Relaxed surfaces of Y2Fe3Ru (R-3m)

Miller indices refer to the conventional cell with roughly a = 5.0 Å, c = 12.7 Å. A slab's termination, or an adsorbate's site, needn't be the most stable one. Unless it was free, the lattice is the bulk crystal's, which may come from another functional.

A (10-11) slab (18 Fe, 6 Ru and 12 Y atoms, net moment 34.4 μB), relaxed in PBEsol:
36
Lattice="5.1622 0 0 -0.1885 8.8297 0 0 0 27.7491" pbc="T T F"
Fe 1.208 8.075 7.988
Y 1.277 2.253 8.141
Y 3.742 6.551 8.092
Fe 2.618 0.035 9.75
Ru 5.117 0.028 9.684
Ru 2.532 4.374 9.672
Fe 1.159 6.538 9.732
Fe 3.821 2.218 9.792
Fe -0.077 4.403 9.781
Y 1.214 2.222 11.274
Y 3.705 6.631 11.254
Fe 3.825 0.76 11.812
Fe 1.15 5.157 11.794
Y 3.752 3.702 12.329
Y 1.079 8.11 12.304
Ru 2.481 1.502 13.881
Fe 5.073 1.503 13.888
Fe 1.149 3.714 13.875
Fe 2.387 5.926 13.861
Ru 4.979 5.927 13.868
Fe 3.636 8.129 13.875
Y 3.709 3.727 15.42
Y 1.031 8.148 15.446
Fe 3.636 6.669 15.937
Fe 1.149 2.272 15.955
Y 3.756 0.798 16.495
Y 1.085 5.206 16.475
Fe 1.14 0.891 18.017
Fe 2.375 3.026 17.968
Fe 3.639 5.211 17.957
Fe 4.843 7.393 17.999
Ru 4.928 3.055 18.078
Ru 2.344 7.401 18.065
Y 1.021 5.175 19.608
Y 3.719 0.878 19.657
Fe 0.902 8.183 19.761

A (10-11) slab (9 Fe, 3 Ru and 6 Y atoms, net moment 17.4 μB), relaxed in PBEsol with the first 8 atoms held:
18
Lattice="5.0671 0 0 -2.5336 4.4977 0 0 0 27.2324" pbc="T T F"
Y 0 4.465 11.283
Fe 2.534 2.962 11.8
Y 0 1.46 12.316
Ru 2.534 1.427 13.875
Fe -1.267 3.676 13.875
Fe 1.267 3.676 13.875
Y 0 1.394 15.433
Fe 0 4.39 15.949
Fe 0 1.591 7.996
Y 2.534 0.022 8.073
Ru 2.534 4.453 9.707
Fe 1.298 2.256 9.764
Fe 3.769 2.256 9.764
Y 2.534 2.884 16.481
Fe 1.291 0.586 17.975
Fe 3.776 0.586 17.975
Ru 0 2.794 18.097
Y 2.534 2.848 19.581

A (0001) slab (18 Fe, 6 Ru and 12 Y atoms, net moment 34.9 μB), relaxed in PBEsol:
36
Lattice="5.0671 0 0 0 8.7765 0 0 0 28.0597" pbc="T T F"
Ru 0 8.76 7.983
Y 2.534 1.451 8.077
Y 0 5.85 8.155
Fe 0 1.545 9.776
Fe 1.297 3.705 9.781
Fe 3.77 3.705 9.781
Fe 2.534 5.782 9.815
Fe 1.307 7.999 9.807
Fe 3.76 7.999 9.807
Y 2.534 1.465 11.332
Y 0 5.848 11.368
Ru 0 2.934 11.888
Ru 2.534 7.304 11.932
Y 0 0.004 12.437
Y 2.534 4.383 12.454
Fe 2.534 0 14.03
Fe 1.263 2.197 14.012
Fe 3.804 2.197 14.012
Fe 0 4.388 14.03
Fe 1.263 6.58 14.048
Fe 3.804 6.58 14.048
Y 2.534 4.393 15.606
Y 0 8.773 15.623
Ru 2.534 1.473 16.128
Ru 0 5.843 16.172
Y 0 2.929 16.692
Y 2.534 7.311 16.728
Fe 2.534 2.995 18.244
Fe 1.307 0.777 18.253
Fe 3.76 0.777 18.253
Fe 1.297 5.072 18.278
Fe 3.77 5.072 18.278
Fe 0 7.231 18.284
Y 0 2.927 19.905
Y 2.534 7.326 19.982
Ru 0 0.016 20.077

A (01-12) slab (18 Fe, 6 Ru and 12 Y atoms, net moment 37.4 μB), relaxed in PBEsol:
36
Lattice="5.0671 0 0 0 10.3245 0 0 0 26.1466" pbc="T T F"
Fe 1.221 6.493 7.888
Fe 3.846 6.493 7.888
Y 0 3.935 8.35
Y 0 9.141 8.375
Ru 2.534 7.919 9.429
Ru 2.534 2.636 9.491
Fe 2.534 5.195 9.455
Fe 2.534 0.126 9.598
Y 0 1.451 10.364
Y 0 6.563 10.383
Fe 1.252 3.996 11.245
Fe 3.815 3.996 11.245
Fe 1.243 9.192 11.214
Fe 3.824 9.192 11.214
Y 2.534 1.469 12.202
Y 2.534 6.617 12.167
Fe 0 7.958 13.045
Ru 0 0.189 13.073
Fe 0 2.743 13.101
Ru 0 5.351 13.073
Y 2.534 9.233 13.944
Y 2.534 4.084 13.979
Fe 1.243 1.509 14.932
Fe 3.824 1.509 14.932
Fe 1.252 6.705 14.901
Fe 3.815 6.705 14.901
Y 0 4.139 15.764
Y 0 9.251 15.782
Fe 2.534 0.251 16.549
Ru 2.534 2.782 16.717
Fe 2.534 5.507 16.692
Ru 2.534 8.066 16.656
Y 0 1.561 17.772
Y 0 6.767 17.797
Fe 1.221 4.208 18.259
Fe 3.846 4.208 18.259

A (01-15) slab (30 Fe, 10 Ru and 20 Y atoms, net moment 61.8 μB), relaxed in PBEsol:
60
Lattice="8.8317 0 0 -2.9072 9.7083 0 0 0 26.3302" pbc="T T F"
Fe 2.242 3.323 7.913
Y 6.98 2.141 8.255
Y 5.457 6.877 8.272
Y 3.859 1.095 8.799
Ru 4.525 4.006 8.831
Y 2.319 6.059 8.802
Fe 0.943 1.648 8.906
Fe 0.22 3.998 8.917
Fe -0.664 6.389 8.934
Fe -1.363 8.835 8.917
Ru 3.325 8.922 8.889
Fe 6.784 4.663 9.828
Fe 5.416 9.571 9.848
Y 2.46 3.383 10.728
Y 0.995 8.234 10.683
Fe 6.092 0.549 10.913
Fe 5.375 2.899 10.891
Fe 4.609 5.382 10.903
Fe 3.917 7.739 10.919
Ru 1.733 0.506 10.99
Ru 0.246 5.376 10.995
Y -0.537 2.485 11.244
Y -2.012 7.332 11.25
Fe 3.937 1.172 12.029
Fe 2.466 6.035 12.035
Y 6.865 4.7 12.88
Y 5.422 9.559 12.9
Fe 1.741 1.829 13.172
Ru 6.15 1.85 13.161
Fe 1.002 4.267 13.165
Fe 0.263 6.706 13.159
Ru 4.686 6.685 13.17
Fe -0.451 9.121 13.165
Y 2.507 8.684 13.43
Y 3.971 3.835 13.45
Fe -0.462 2.499 14.295
Fe -1.932 7.362 14.301
Y 4.016 1.202 15.08
Y 2.541 6.049 15.086
Ru 1.759 3.159 15.335
Ru 0.272 8.028 15.341
Fe 6.919 0.795 15.411
Fe 6.227 3.153 15.427
Fe 5.461 5.635 15.439
Fe 4.744 7.985 15.417
Y 1.009 0.3 15.647
Y -0.455 5.152 15.602
Fe 4.052 3.872 16.502
Fe 2.513 8.672 16.483
Fe 2.669 2.146 17.396
Fe 1.784 4.537 17.413
Fe 1.061 6.886 17.424
Ru 4.604 9.321 17.441
Fe 0.461 9.408 17.413
Y -0.315 2.476 17.528
Ru 6.311 4.528 17.499
Y -1.854 7.44 17.531
Y 5.379 1.658 18.058
Y 3.856 6.393 18.076
Fe -0.237 5.212 18.417

A (02-21) slab (30 Fe, 10 Ru and 20 Y atoms, net moment 61.4 μB), relaxed in PBEsol:
60
Lattice="8.9955 0 0 2.8543 9.724 0 0 0 26.1119" pbc="T T F"
Ru 2.932 9.714 7.925
Y 5.838 3.524 8.289
Y 7.22 8.493 8.262
Y 9.064 2.661 8.772
Y 10.442 7.469 8.772
Fe 6.829 0.64 8.883
Fe 2.228 0.675 8.899
Fe 3.022 3.063 8.942
Fe 3.713 5.502 8.929
Fe 8.061 5.557 8.928
Fe 4.354 7.965 8.889
Ru 4.553 1.29 9.743
Ru 5.914 6.2 9.754
Y 1.437 4.864 10.618
Y 2.856 9.723 10.682
Fe 6.766 2.016 10.842
Fe 7.446 4.364 10.821
Fe 8.177 6.897 10.818
Fe 8.874 9.239 10.838
Fe 2.236 2 10.923
Fe 3.637 6.838 10.928
Y 4.495 3.961 11.184
Y 5.911 8.827 11.17
Ru 8.985 2.653 11.937
Ru 10.397 7.501 11.935
Y 4.548 1.305 12.769
Y 5.974 6.168 12.794
Fe 2.25 3.311 13.034
Fe 1.535 0.87 13.056
Fe 6.751 3.289 13.056
Fe 2.962 5.732 13.056
Fe 3.675 8.152 13.078
Fe 8.169 8.174 13.056
Y 7.518 0.434 13.343
Y 8.946 5.295 13.318
Ru 4.523 3.962 14.177
Ru 5.936 8.81 14.175
Y 9.009 2.637 14.942
Y 10.425 7.502 14.928
Fe 2.288 4.625 15.184
Fe 3.689 9.463 15.189
Fe 6.046 2.224 15.274
Fe 6.744 4.566 15.294
Fe 7.475 7.099 15.291
Fe 8.155 9.447 15.27
Y 3.069 1.741 15.43
Y 4.488 6.6 15.494
Ru 7.513 0.449 16.369
Ru 9.006 5.263 16.358
Fe 0.843 1.064 17.213
Fe 5.237 1.099 17.229
Fe 1.571 3.498 17.223
Fe 6.859 5.906 17.184
Fe 2.211 5.961 17.183
Fe 2.903 8.4 17.17
Y 4.479 3.994 17.34
Y 5.856 8.802 17.34
Y 7.701 2.97 17.85
Y 9.082 7.939 17.823
Ru 2.993 1.749 18.187

A (10-17) slab (42 Fe, 14 Ru and 28 Y atoms, net moment 83.1 μB), relaxed in PBEsol:
84
Lattice="5.0671 0 0 0 22.1749 0 0 0 27.0836" pbc="T T F"
Fe 2.534 3.005 7.803
Y 2.534 7.203 7.918
Y 0 18.353 7.893
Fe 1.238 4.699 8.667
Fe 3.829 4.699 8.667
Fe 1.283 15.73 8.656
Fe 3.784 15.73 8.656
Ru 0 21.08 8.726
Ru 2.534 9.985 8.754
Y 0 1.941 8.869
Y 2.534 12.972 8.87
Y 2.534 22.05 9.205
Y 0 10.878 9.267
Fe 2.534 17.593 9.395
Fe 0 6.546 9.464
Ru 0 14.017 10.043
Ru 2.534 2.923 10.152
Fe 1.291 19.578 10.225
Fe 3.776 19.578 10.225
Fe 1.249 8.467 10.272
Fe 3.818 8.467 10.272
Y 0 17 10.839
Y 2.534 5.903 10.89
Fe 2.534 10.588 11.037
Fe 0 21.707 11.018
Y 2.534 15.171 11.202
Y 0 4.096 11.256
Fe 1.258 12.563 11.723
Fe 3.809 12.563 11.723
Fe 1.271 1.48 11.774
Fe 3.796 1.48 11.774
Ru 2.534 18.139 11.906
Ru 0 7.045 11.98
Y 2.534 21.083 12.448
Y 0 9.982 12.482
Fe 0 14.558 12.64
Fe 2.534 3.471 12.696
Y 0 19.319 12.941
Y 2.534 8.229 12.991
Ru 0 0 13.542
Ru 2.534 11.087 13.542
Fe 1.27 16.637 13.514
Fe 3.797 16.637 13.514
Fe 1.27 5.538 13.57
Fe 3.797 5.538 13.57
Y 0 2.856 14.143
Y 2.534 13.946 14.092
Fe 0 7.617 14.444
Fe 2.534 18.704 14.388
Y 2.534 1.092 14.636
Y 0 12.193 14.602
Ru 0 15.129 15.104
Ru 2.534 4.036 15.178
Fe 1.271 20.695 15.31
Fe 3.796 20.695 15.31
Fe 1.258 9.611 15.36
Fe 3.809 9.611 15.36
Y 0 18.079 15.827
Y 2.534 7.004 15.881
Fe 2.534 11.587 16.046
Fe 0 0.467 16.066
Y 0 5.175 16.244
Y 2.534 16.271 16.194
Fe 1.249 13.708 16.811
Fe 3.818 13.708 16.811
Fe 1.291 2.596 16.858
Fe 3.776 2.596 16.858
Ru 2.534 19.252 16.932
Ru 0 8.157 17.04
Fe 0 15.629 17.619
Fe 2.534 4.582 17.689
Y 0 11.297 17.816
Y 2.534 0.125 17.879
Y 2.534 9.203 18.213
Y 0 20.234 18.214
Ru 2.534 12.19 18.33
Ru 0 1.095 18.357
Fe 1.283 6.445 18.427
Fe 3.784 6.445 18.427
Fe 1.238 17.476 18.416
Fe 3.829 17.476 18.416
Y 0 3.822 19.191
Y 2.534 14.972 19.166
Fe 2.534 19.17 19.28
